Relaxed structures: P-6m2 ZrTe(10-10) on Pbam PbZrO3(001)

9 cells of ZrTe(10-10) on 2 of PbZrO3(001), with [1-210] along [100]; the film is strained by +3.6% and +1.6% in the plane and −2.2% along its normal. The learned potential PET-MAD placed the film on the substrate, for up to three pairs of terminations. DFT then relaxed up to 6 Å on each side of the interface, with the rest of the substrate held and the rest of the film rigid, and the same atoms of each slab alone.

The strained slab of P-6m2 ZrTe(10-10) alone (36 Te and 36 Zr atoms), relaxed in r2SCAN+rVV10:
72
Lattice="11.761 0 0 0 11.8044 0 0 0 24" pbc="T T F"
Te 3.731 2.997 6.91
Te 7.651 2.997 6.91
Te 11.571 2.997 6.909
Te 3.731 6.931 6.909
Te 7.651 6.932 6.91
Te 11.572 6.932 6.91
Te 3.731 10.867 6.91
Te 7.651 10.866 6.909
Te 11.572 10.867 6.91
Zr 1.771 1.029 8.088
Zr 5.692 1.029 8.088
Zr 9.611 1.029 8.088
Zr 1.771 4.964 8.088
Zr 5.691 4.964 8.088
Zr 9.612 4.964 8.088
Zr 1.771 8.899 8.088
Zr 5.691 8.899 8.088
Zr 9.612 8.899 8.088
Te 1.771 2.997 10.24
Te 5.692 2.996 10.239
Te 9.612 2.997 10.239
Te 1.772 6.931 10.239
Te 5.692 6.931 10.239
Te 9.612 6.931 10.24
Te 1.772 10.866 10.239
Te 5.692 10.866 10.239
Te 9.612 10.866 10.239
Zr 3.732 1.029 11.267
Zr 7.652 1.029 11.267
Zr 11.572 1.029 11.267
Zr 3.732 4.964 11.267
Zr 7.652 4.964 11.267
Zr 11.572 4.964 11.267
Zr 3.732 8.899 11.267
Zr 7.652 8.899 11.267
Zr 11.572 8.899 11.267
Te 3.731 2.995 13.448
Te 7.651 2.995 13.448
Te 11.572 2.995 13.448
Te 3.731 6.93 13.448
Te 7.651 6.93 13.448
Te 11.572 6.93 13.448
Te 3.731 10.865 13.448
Te 7.651 10.865 13.448
Te 11.572 10.865 13.448
Zr 1.771 1.03 14.375
Zr 5.692 1.03 14.375
Zr 9.612 1.03 14.375
Zr 1.771 4.964 14.375
Zr 5.692 4.964 14.375
Zr 9.612 4.964 14.375
Zr 1.771 8.899 14.375
Zr 5.692 8.899 14.375
Zr 9.612 8.899 14.375
Zr 3.731 1.033 16.724
Zr 7.651 1.033 16.724
Zr 11.572 1.033 16.724
Zr 3.731 4.968 16.724
Zr 7.651 4.968 16.724
Zr 11.572 4.968 16.724
Zr 3.731 8.902 16.724
Zr 7.651 8.902 16.724
Zr 11.572 8.902 16.724
Te 1.771 3.002 17.114
Te 5.692 3.002 17.114
Te 9.612 3.002 17.114
Te 1.771 6.937 17.114
Te 5.692 6.937 17.114
Te 9.612 6.937 17.114
Te 1.771 10.871 17.114
Te 5.692 10.871 17.114
Te 9.612 10.871 17.114

The interface (144 O, 48 Pb, 36 Te and 84 Zr atoms), relaxed in r2SCAN+rVV10:
312
Lattice="11.761 0 0 0 11.8044 0 0 0 50.4" pbc="T T F"
Pb 0.816 1.592 7.145
Pb 6.697 1.592 7.145
Pb 3.758 4.315 7.144
Pb 9.639 4.315 7.144
O 4.185 7.847 7.448
O 10.066 7.847 7.448
O 1.24 9.854 7.448
O 7.12 9.854 7.448
Pb 1.85 7.668 7.487
Pb 7.73 7.668 7.487
Pb 4.792 10.034 7.481
Pb 10.672 10.034 7.481
O 4.606 2.264 7.611
O 10.486 2.264 7.611
O 1.671 3.641 7.61
O 7.551 3.641 7.61
O 0.28 0.316 9.037
O 6.161 0.316 9.037
O 3.228 5.578 9.043
O 9.108 5.578 9.043
O 0.258 6.092 9.279
O 6.138 6.092 9.279
O 3.192 11.617 9.275
O 9.073 11.617 9.275
Zr 4.489 7.271 9.414
Zr 10.369 7.271 9.414
Zr 1.544 10.436 9.413
Zr 7.425 10.436 9.413
Zr 4.364 1.495 9.548
Zr 10.244 1.495 9.548
Zr 1.427 4.406 9.547
Zr 7.307 4.406 9.547
O 2.529 8.52 9.553
O 8.41 8.52 9.553
O 5.467 9.186 9.552
O 11.347 9.186 9.552
O 2.973 2.888 10.054
O 8.853 2.888 10.054
O 0.034 3.013 10.052
O 5.915 3.013 10.052
Pb 1.242 1.542 11.535
Pb 7.123 1.542 11.535
Pb 4.179 4.365 11.535
Pb 10.06 4.365 11.535
O 4.12 7.146 11.477
O 10.001 7.146 11.477
Pb 1.685 7.46 11.545
Pb 7.566 7.46 11.545
Pb 4.629 10.252 11.548
Pb 10.509 10.252 11.548
O 1.182 10.557 11.476
O 7.062 10.557 11.476
O 4.71 1.018 11.557
O 10.591 1.018 11.557
O 1.774 4.884 11.558
O 7.654 4.884 11.558
O 0.182 2.816 13.319
O 6.062 2.816 13.319
O 3.122 3.086 13.319
O 9.002 3.086 13.319
O 2.759 8.718 13.319
O 8.639 8.718 13.319
O 5.699 8.989 13.319
O 11.579 8.989 13.319
Zr 4.36 1.469 13.584
Zr 10.241 1.469 13.584
Zr 1.42 4.433 13.584
Zr 7.301 4.433 13.584
Zr 4.46 7.371 13.584
Zr 10.341 7.371 13.584
Zr 1.52 10.335 13.584
Zr 7.401 10.335 13.584
O 2.94 0 13.765
O 8.821 0 13.765
O 0 5.902 13.765
O 5.88 5.902 13.765
O 0 0 13.972
O 5.88 0 13.972
O 2.94 5.902 13.972
O 8.821 5.902 13.972
Pb 1.189 1.45 15.629
Pb 7.069 1.45 15.629
O 4.562 1.858 15.629
O 10.443 1.858 15.629
O 1.622 4.045 15.629
O 7.502 4.045 15.629
Pb 4.129 4.452 15.629
Pb 10.009 4.452 15.629
Pb 1.752 7.352 15.629
Pb 7.632 7.352 15.629
O 4.259 7.76 15.629
O 10.139 7.76 15.629
O 1.319 9.947 15.629
O 7.199 9.947 15.629
Pb 4.692 10.354 15.629
Pb 10.572 10.354 15.629
O 0 0 17.287
O 5.88 0 17.287
O 2.94 5.902 17.287
O 8.821 5.902 17.287
O 2.94 0 17.494
O 8.821 0 17.494
O 0 5.902 17.494
O 5.88 5.902 17.494
Zr 4.36 1.469 17.675
Zr 10.241 1.469 17.675
Zr 1.42 4.433 17.675
Zr 7.301 4.433 17.675
Zr 4.46 7.371 17.675
Zr 10.341 7.371 17.675
Zr 1.52 10.335 17.675
Zr 7.401 10.335 17.675
O 0.182 2.816 17.94
O 6.062 2.816 17.94
O 3.122 3.086 17.94
O 9.002 3.086 17.94
O 2.759 8.718 17.94
O 8.639 8.718 17.94
O 5.699 8.989 17.94
O 11.579 8.989 17.94
O 4.705 1.11 19.726
O 10.585 1.11 19.726
Pb 1.231 1.52 19.726
Pb 7.112 1.52 19.726
Pb 4.172 4.382 19.726
Pb 10.052 4.382 19.726
O 1.764 4.792 19.726
O 7.645 4.792 19.726
O 4.116 7.013 19.726
O 9.997 7.013 19.726
Pb 1.709 7.422 19.726
Pb 7.589 7.422 19.726
Pb 4.649 10.284 19.726
Pb 10.53 10.284 19.726
O 1.176 10.694 19.726
O 7.056 10.694 19.726
O 0.182 2.816 21.512
O 6.062 2.816 21.512
O 3.122 3.086 21.512
O 9.002 3.086 21.512
O 2.759 8.718 21.512
O 8.639 8.718 21.512
O 5.699 8.989 21.512
O 11.579 8.989 21.512
Zr 4.36 1.469 21.777
Zr 10.241 1.469 21.777
Zr 1.42 4.433 21.777
Zr 7.301 4.433 21.777
Zr 4.46 7.371 21.777
Zr 10.341 7.371 21.777
Zr 1.52 10.335 21.777
Zr 7.401 10.335 21.777
O 2.94 0 21.958
O 8.821 0 21.958
O 0 5.902 21.958
O 5.88 5.902 21.958
O 0 0 22.165
O 5.88 0 22.165
O 2.94 5.902 22.165
O 8.821 5.902 22.165
Pb 1.189 1.45 23.822
Pb 7.069 1.45 23.822
O 4.562 1.858 23.822
O 10.443 1.858 23.822
O 1.622 4.045 23.822
O 7.502 4.045 23.822
Pb 4.129 4.452 23.822
Pb 10.009 4.452 23.822
Pb 1.752 7.352 23.822
Pb 7.632 7.352 23.822
O 4.259 7.76 23.822
O 10.139 7.76 23.822
O 1.319 9.947 23.822
O 7.199 9.947 23.822
Pb 4.692 10.354 23.822
Pb 10.572 10.354 23.822
O 0 0 25.48
O 5.88 0 25.48
O 2.94 5.902 25.48
O 8.821 5.902 25.48
O 8.793 0.013 25.618
O 5.876 5.908 25.644
O 2.95 11.776 25.648
O 11.739 5.896 25.673
Zr 10.249 1.458 25.848
Zr 1.403 4.423 25.849
Zr 4.442 7.357 25.849
Zr 4.345 1.445 25.852
Zr 7.311 4.459 25.853
Zr 10.346 7.401 25.866
Zr 1.482 10.32 25.862
Zr 7.403 10.351 25.853
O 2.79 8.722 26.125
O 8.624 8.72 26.15
O 11.641 8.93 26.118
O 5.702 8.984 26.149
O 0.099 2.878 26.174
O 6 2.872 26.221
O 3.081 3.041 26.184
O 8.927 3.049 26.174
O 4.633 1.01 27.915
O 10.326 1.184 27.897
Pb 10.185 4.274 27.948
O 1.695 4.877 27.867
O 7.535 4.864 27.932
O 10.024 7.058 27.948
Pb 4.548 10.129 27.937
Pb 7.236 1.652 27.959
Pb 4.301 4.273 27.959
O 4.223 7.124 27.963
Pb 1.618 7.577 28.007
Pb 7.528 7.574 28.001
O 1.453 10.458 27.96
O 7.085 10.633 27.959
Pb 1.385 1.523 28.161
Pb 10.332 10.257 28.405
O 2.984 2.933 29.485
O 0.086 2.907 29.569
O 5.929 2.949 29.584
O 8.879 2.998 29.63
O 8.73 8.847 29.737
Zr 4.442 1.388 29.832
Zr 10.256 1.447 29.815
Zr 1.495 4.522 29.769
O 5.771 8.906 29.846
O 11.639 8.895 29.839
Zr 7.355 4.542 29.865
Zr 10.283 7.239 29.899
Zr 4.408 7.266 29.931
O 2.831 8.758 29.879
Zr 1.524 10.367 29.904
Zr 7.257 10.428 29.929
O 11.755 0.007 29.96
O 11.755 5.862 29.97
O 2.878 0.083 30.111
O 8.874 11.753 30.059
O 5.88 5.882 30.247
O 2.957 5.81 30.261
O 5.891 0.081 30.406
O 8.854 5.858 30.375
Te 3.754 2.989 33.006
Te 7.652 3.007 33.015
Te 11.572 2.993 33.021
Te 3.756 6.978 33.134
Te 7.646 6.993 33.095
Te 11.576 6.964 33.088
Te 3.751 10.823 33.09
Te 7.673 10.826 33.132
Te 11.585 10.843 33.087
Zr 1.793 1.009 34.22
Zr 5.689 1.012 34.203
Zr 9.631 1.026 34.228
Zr 1.782 4.971 34.212
Zr 5.719 4.993 34.212
Zr 9.599 4.994 34.205
Zr 1.783 8.919 34.263
Zr 5.704 8.901 34.284
Zr 9.624 8.886 34.271
Te 1.782 2.996 36.36
Te 5.701 2.999 36.354
Te 9.62 3.011 36.361
Te 1.781 6.928 36.389
Te 5.702 6.926 36.409
Te 9.619 6.922 36.404
Te 1.781 10.878 36.405
Te 5.701 10.882 36.403
Te 9.624 10.874 36.398
Zr 3.74 1.039 37.413
Zr 7.665 1.04 37.41
Zr 11.578 1.04 37.409
Zr 3.738 4.96 37.409
Zr 7.658 4.961 37.416
Zr 11.586 4.962 37.409
Zr 3.739 8.902 37.428
Zr 7.662 8.903 37.431
Zr 11.582 8.9 37.423
Te 3.74 3 39.595
Te 7.66 3 39.595
Te 11.581 3 39.595
Te 3.74 6.934 39.595
Te 7.66 6.934 39.595
Te 11.581 6.934 39.595
Te 3.74 10.869 39.595
Te 7.66 10.869 39.595
Te 11.581 10.869 39.595
Zr 1.78 1.034 40.522
Zr 5.701 1.034 40.522
Zr 9.621 1.034 40.522
Zr 1.78 4.968 40.522
Zr 5.701 4.968 40.522
Zr 9.621 4.968 40.522
Zr 1.78 8.903 40.522
Zr 5.701 8.903 40.522
Zr 9.621 8.903 40.522
Zr 3.74 1.037 42.87
Zr 7.66 1.037 42.87
Zr 11.581 1.037 42.87
Zr 3.74 4.972 42.87
Zr 7.66 4.972 42.87
Zr 11.581 4.972 42.87
Zr 3.74 8.907 42.87
Zr 7.66 8.907 42.87
Zr 11.581 8.907 42.87
Te 1.78 3.006 43.26
Te 5.701 3.006 43.26
Te 9.621 3.006 43.26
Te 1.78 6.941 43.26
Te 5.701 6.941 43.26
Te 9.621 6.941 43.26
Te 1.78 10.876 43.26
Te 5.701 10.876 43.26
Te 9.621 10.876 43.26

The interface (144 O, 48 Pb, 36 Te and 84 Zr atoms), relaxed in r2SCAN+rVV10:
312
Lattice="11.761 0 0 0 11.8044 0 0 0 50.4" pbc="T T F"
O 5.832 8.959 7.042
O 11.713 8.959 7.042
O 0.055 2.835 7.054
O 5.936 2.835 7.054
O 2.994 3.064 7.056
O 8.875 3.064 7.056
O 2.888 8.742 7.052
O 8.769 8.742 7.052
O 2.938 0.002 7.329
O 8.818 0.002 7.329
O 5.872 5.895 7.334
O 11.753 5.895 7.334
Zr 4.312 1.585 7.356
Zr 10.193 1.585 7.356
Zr 1.372 4.317 7.358
Zr 7.252 4.317 7.358
Zr 4.505 7.492 7.356
Zr 10.386 7.492 7.356
Zr 1.564 10.216 7.359
Zr 7.445 10.216 7.359
O 2.937 5.903 7.639
O 8.818 5.903 7.639
O 0.001 11.802 7.639
O 5.882 11.802 7.639
Pb 1.255 1.322 9.154
Pb 7.135 1.322 9.154
Pb 4.201 4.589 9.151
Pb 10.082 4.589 9.151
Pb 1.68 7.224 9.163
Pb 7.561 7.224 9.163
Pb 4.617 10.495 9.17
Pb 10.498 10.495 9.17
O 4.401 1.775 9.296
O 10.281 1.775 9.296
O 1.453 4.12 9.297
O 7.333 4.12 9.297
O 4.426 7.681 9.296
O 10.306 7.681 9.296
O 1.484 10.019 9.298
O 7.365 10.019 9.298
O 0.002 0 10.893
O 5.883 0 10.893
O 2.937 5.905 10.89
O 8.817 5.905 10.89
O 5.878 5.901 11.232
O 11.758 5.901 11.232
O 2.945 11.802 11.229
O 8.825 11.802 11.229
Zr 4.368 1.481 11.372
Zr 10.248 1.481 11.372
Zr 1.427 4.426 11.371
Zr 7.308 4.426 11.371
Zr 4.452 7.381 11.371
Zr 10.332 7.381 11.371
Zr 1.513 10.328 11.372
Zr 7.393 10.328 11.372
O 0.182 2.816 11.629
O 6.062 2.816 11.629
O 3.122 3.086 11.629
O 9.002 3.086 11.629
O 2.759 8.718 11.629
O 8.639 8.718 11.629
O 5.699 8.989 11.629
O 11.579 8.989 11.629
O 4.705 1.11 13.415
O 10.585 1.11 13.415
Pb 1.231 1.52 13.415
Pb 7.112 1.52 13.415
Pb 4.172 4.382 13.415
Pb 10.052 4.382 13.415
O 1.764 4.792 13.415
O 7.645 4.792 13.415
O 4.116 7.013 13.415
O 9.997 7.013 13.415
Pb 1.709 7.422 13.415
Pb 7.589 7.422 13.415
Pb 4.649 10.284 13.415
Pb 10.53 10.284 13.415
O 1.176 10.694 13.415
O 7.056 10.694 13.415
O 0.182 2.816 15.201
O 6.062 2.816 15.201
O 3.122 3.086 15.201
O 9.002 3.086 15.201
O 2.759 8.718 15.201
O 8.639 8.718 15.201
O 5.699 8.989 15.201
O 11.579 8.989 15.201
Zr 4.36 1.469 15.466
Zr 10.241 1.469 15.466
Zr 1.42 4.433 15.466
Zr 7.301 4.433 15.466
Zr 4.46 7.371 15.466
Zr 10.341 7.371 15.466
Zr 1.52 10.335 15.466
Zr 7.401 10.335 15.466
O 2.94 0 15.646
O 8.821 0 15.646
O 0 5.902 15.646
O 5.88 5.902 15.646
O 0 0 15.854
O 5.88 0 15.854
O 2.94 5.902 15.854
O 8.821 5.902 15.854
Pb 1.189 1.45 17.511
Pb 7.069 1.45 17.511
O 4.562 1.858 17.511
O 10.443 1.858 17.511
O 1.622 4.045 17.511
O 7.502 4.045 17.511
Pb 4.129 4.452 17.511
Pb 10.009 4.452 17.511
Pb 1.752 7.352 17.511
Pb 7.632 7.352 17.511
O 4.259 7.76 17.511
O 10.139 7.76 17.511
O 1.319 9.947 17.511
O 7.199 9.947 17.511
Pb 4.692 10.354 17.511
Pb 10.572 10.354 17.511
O 0 0 19.169
O 5.88 0 19.169
O 2.94 5.902 19.169
O 8.821 5.902 19.169
O 2.94 0 19.376
O 8.821 0 19.376
O 0 5.902 19.376
O 5.88 5.902 19.376
Zr 4.36 1.469 19.556
Zr 10.241 1.469 19.556
Zr 1.42 4.433 19.556
Zr 7.301 4.433 19.556
Zr 4.46 7.371 19.556
Zr 10.341 7.371 19.556
Zr 1.52 10.335 19.556
Zr 7.401 10.335 19.556
O 0.182 2.816 19.822
O 6.062 2.816 19.822
O 3.122 3.086 19.822
O 9.002 3.086 19.822
O 2.759 8.718 19.822
O 8.639 8.718 19.822
O 5.699 8.989 19.822
O 11.579 8.989 19.822
O 4.705 1.11 21.608
O 10.585 1.11 21.608
Pb 1.231 1.52 21.608
Pb 7.112 1.52 21.608
Pb 4.172 4.382 21.608
Pb 10.052 4.382 21.608
O 1.764 4.792 21.608
O 7.645 4.792 21.608
O 4.116 7.013 21.608
O 9.997 7.013 21.608
Pb 1.709 7.422 21.608
Pb 7.589 7.422 21.608
Pb 4.649 10.284 21.608
Pb 10.53 10.284 21.608
O 1.176 10.694 21.608
O 7.056 10.694 21.608
O 0.182 2.816 23.394
O 6.062 2.816 23.394
O 3.122 3.086 23.394
O 9.002 3.086 23.394
O 2.759 8.718 23.394
O 8.639 8.718 23.394
O 5.699 8.989 23.394
O 11.579 8.989 23.394
Zr 4.36 1.469 23.659
Zr 10.241 1.469 23.659
Zr 1.42 4.433 23.659
Zr 7.301 4.433 23.659
Zr 4.46 7.371 23.659
Zr 10.341 7.371 23.659
Zr 1.52 10.335 23.659
Zr 7.401 10.335 23.659
O 2.94 0 23.839
O 8.821 0 23.839
O 0 5.902 23.839
O 5.88 5.902 23.839
O 0 0 24.046
O 5.88 0 24.046
O 2.94 5.902 24.046
O 8.821 5.902 24.046
Pb 7.053 1.441 25.69
Pb 1.159 1.455 25.688
O 4.568 1.841 25.693
O 10.442 1.841 25.713
O 1.601 4.072 25.708
O 7.524 4.058 25.7
Pb 4.1 4.455 25.685
Pb 9.988 4.459 25.687
Pb 1.768 7.344 25.702
Pb 7.66 7.359 25.704
O 4.252 7.752 25.704
O 10.156 7.755 25.725
O 1.296 9.942 25.711
O 7.21 9.955 25.713
Pb 4.713 10.36 25.695
Pb 10.591 10.36 25.697
O 0.019 0.014 27.269
O 5.892 0.005 27.262
O 2.963 5.882 27.281
O 8.845 5.895 27.278
Zr 4.378 1.484 27.75
O 5.894 5.926 27.716
O 2.973 11.754 27.729
O 8.799 0.015 27.756
Zr 10.263 1.479 27.782
Zr 1.44 4.411 27.779
Zr 7.325 4.414 27.758
O 0.04 5.959 27.787
Zr 4.431 7.404 27.767
Zr 10.306 7.399 27.803
Zr 1.486 10.318 27.774
Zr 7.368 10.322 27.784
O 0.292 2.726 28.039
O 6.184 2.72 27.981
O 3.217 3.152 27.964
O 9.128 3.182 28.03
O 2.586 8.587 27.996
O 8.472 8.596 28.029
O 5.534 9.122 28.01
O 11.398 9.14 28.089
O 10.729 0.945 29.739
O 4.825 0.996 29.709
Pb 4.173 4.586 29.705
O 1.936 4.894 29.73
O 7.735 4.925 29.719
O 4.001 6.89 29.727
O 6.902 10.834 29.746
Pb 7.044 1.331 29.777
Pb 1.179 1.359 29.816
Pb 9.948 4.567 29.824
O 9.835 6.868 29.758
Pb 1.764 7.189 29.778
Pb 7.603 7.23 29.796
Pb 4.671 10.497 29.791
O 1.101 10.85 29.751
Pb 10.673 10.464 29.927
Te 0.478 0.467 33.212
Te 4.404 0.487 33.174
Te 8.336 0.47 33.183
Te 0.491 4.408 33.151
Te 4.402 4.414 33.219
Te 8.324 4.409 33.178
Te 4.409 8.334 33.15
Te 0.479 8.366 33.18
Te 8.333 8.354 33.185
Zr 10.296 6.377 34.34
Zr 2.463 10.312 34.347
Zr 6.356 10.316 34.342
Zr 2.438 2.444 34.356
Zr 6.374 2.438 34.355
Zr 10.285 2.449 34.353
Zr 2.434 6.382 34.35
Zr 6.37 6.385 34.351
Zr 10.281 10.314 34.359
Te 2.446 0.474 36.504
Te 6.366 0.474 36.503
Te 10.285 0.48 36.506
Te 2.443 4.414 36.503
Te 6.367 4.413 36.502
Te 10.287 4.415 36.5
Te 2.446 8.349 36.5
Te 6.365 8.35 36.499
Te 10.286 8.342 36.501
Zr 0.486 2.445 37.531
Zr 4.405 2.445 37.529
Zr 8.325 2.446 37.531
Zr 0.486 6.381 37.53
Zr 4.407 6.38 37.529
Zr 8.324 6.38 37.531
Zr 0.484 10.314 37.533
Zr 4.405 10.314 37.53
Zr 8.328 10.313 37.532
Te 0.485 0.477 39.709
Te 4.405 0.477 39.709
Te 8.326 0.477 39.709
Te 0.485 4.412 39.709
Te 4.405 4.412 39.709
Te 8.326 4.412 39.709
Te 0.485 8.346 39.709
Te 4.405 8.346 39.709
Te 8.326 8.346 39.709
Zr 2.446 2.446 40.636
Zr 6.366 2.446 40.636
Zr 10.286 2.446 40.636
Zr 2.446 6.381 40.636
Zr 6.366 6.381 40.636
Zr 10.286 6.381 40.636
Zr 2.446 10.315 40.636
Zr 6.366 10.315 40.636
Zr 10.286 10.315 40.636
Zr 0.485 2.449 42.984
Zr 4.405 2.449 42.984
Zr 8.325 2.449 42.984
Zr 0.485 6.384 42.984
Zr 4.405 6.384 42.984
Zr 8.325 6.384 42.984
Zr 0.485 10.319 42.984
Zr 4.405 10.319 42.984
Zr 8.325 10.319 42.984
Te 2.446 0.483 43.374
Te 6.366 0.483 43.374
Te 10.286 0.483 43.374
Te 2.446 4.418 43.374
Te 6.366 4.418 43.374
Te 10.286 4.418 43.374
Te 2.446 8.353 43.374
Te 6.366 8.353 43.374
Te 10.286 8.353 43.374
